Relaxed structures from a DFT study of these cases:
- bulk wurtzite GaN; stress-free
- bulk bcc Cr; stress-free
- a shorted capacitor of wurtzite GaN (0001) between Cr(110) electrodes; 8 cation planes thick, bcc Cr strained to fit the film, single domain

They can include metastable forms, forms that only their symmetry keeps from distorting, and reference structures, such as a clean host or a free molecule. Many lattices were held, and may come from another functional. Learned potentials proposed many of the starting structures, and made any amorphous part.

A periodic stack of film and electrode (40 Cr, 40 Ga and 40 N atoms), relaxed in r2SCAN+rVV10 with its third lattice vector free:
120
Lattice="0 5.5101 0 -7.9532 2.7551 0 1.7821 1.0759 30.9833" pbc="T T T"
Ga -4.746 2.834 0.07
Ga -3.254 5.609 0.104
N -1.563 2.768 1.918
N -6.363 5.518 1.883
N 0.017 5.484 1.894
N -4.769 2.786 1.979
N -3.174 5.545 1.997
Ga -1.555 0.933 2.568
Ga -6.372 3.697 2.568
Ga -3.155 3.685 2.59
Ga 0.02 3.667 2.602
Ga -4.793 6.445 2.595
N -1.567 0.931 4.508
N -6.359 3.689 4.509
N -3.162 3.682 4.524
N 0.015 3.684 4.53
N -4.768 6.439 4.527
Ga -4.764 2.771 5.167
Ga -1.576 2.762 5.18
Ga -6.351 5.518 5.184
Ga -3.163 5.524 5.165
Ga 0.013 5.522 5.179
N -4.758 2.77 7.104
N -1.574 2.765 7.113
N -6.347 5.521 7.115
N -3.163 5.524 7.102
N 0.016 5.521 7.112
Ga -6.347 3.685 7.767
Ga -3.166 3.687 7.76
Ga 0.016 3.686 7.769
Ga -4.754 6.442 7.76
Ga -1.574 6.439 7.768
N -6.347 3.685 9.702
N -3.165 3.686 9.696
N 0.015 3.686 9.702
N -4.757 6.441 9.696
N -1.576 6.44 9.702
Ga -4.754 2.768 10.352
Ga -1.575 2.767 10.356
Ga -6.346 5.523 10.354
Ga -3.169 5.522 10.354
Ga 0.015 5.522 10.358
N -4.757 2.77 12.289
N -1.577 2.771 12.291
N -6.349 5.527 12.29
N -3.17 5.525 12.29
N 0.012 5.526 12.293
Ga -6.349 3.689 12.943
Ga -3.166 3.689 12.948
Ga -4.758 6.445 12.948
Ga -1.581 6.445 12.947
Ga 0.013 3.69 12.951
N -6.352 3.69 14.879
N -3.166 3.691 14.885
N 0.012 3.691 14.888
N -4.763 6.446 14.888
N -1.585 6.446 14.884
Ga -4.76 2.777 15.531
Ga -1.576 2.77 15.549
Ga -6.353 5.522 15.544
Ga -3.174 5.526 15.548
Ga 0.007 5.532 15.532
N -4.764 2.785 17.471
N -1.574 2.774 17.485
N -6.349 5.526 17.481
N -3.166 5.531 17.487
N 0.017 5.54 17.47
Ga 0.011 1.853 18.202
Ga -4.752 4.613 18.198
Ga -1.55 4.617 18.201
Ga -6.352 7.375 18.185
Ga -3.191 7.377 18.198
Cr -4.356 3.089 20.475
Cr -0.335 5.842 20.498
Cr -0.345 3.168 20.581
Cr -6.32 4.546 20.586
Cr -4.345 5.91 20.588
Cr -2.332 7.288 20.639
Cr -2.358 4.528 20.652
Cr -6.314 7.276 20.724
Cr -2.354 3.148 22.544
Cr -0.336 1.783 22.561
Cr -4.355 4.531 22.556
Cr -0.352 4.54 22.579
Cr -6.331 5.892 22.597
Cr -2.335 5.904 22.557
Cr -4.326 7.293 22.583
Cr -6.318 8.674 22.573
Cr -2.345 4.521 24.542
Cr -4.375 5.901 24.549
Cr -4.347 3.143 24.593
Cr -0.336 3.151 24.612
Cr -6.312 4.535 24.632
Cr -0.328 5.905 24.575
Cr -6.317 7.292 24.616
Cr -2.334 7.294 24.553
Cr -2.488 5.903 26.364
Cr -0.306 1.782 26.649
Cr -2.337 3.143 26.583
Cr -4.322 4.514 26.625
Cr -0.323 4.564 26.611
Cr -4.336 7.309 26.616
Cr -6.275 5.934 26.673
Cr -6.256 8.677 26.737
N -1.195 5.927 27.672
Cr -2.14 4.527 28.511
Cr -4.237 5.787 28.517
Cr -2.304 7.279 28.477
Cr -0.215 3.032 28.62
Cr -6.208 4.636 28.702
Cr -4.182 3.083 28.813
Cr -6.184 7.358 28.92
Cr -0.119 5.817 29.12
N -4.592 4.702 30.206
N 0.217 1.979 30.31
N -1.411 4.835 30.43
N -2.986 7.61 30.383
Ga -4.694 6.675 30.884
Ga -6.136 9.102 30.945
Ga 0.339 3.917 30.956
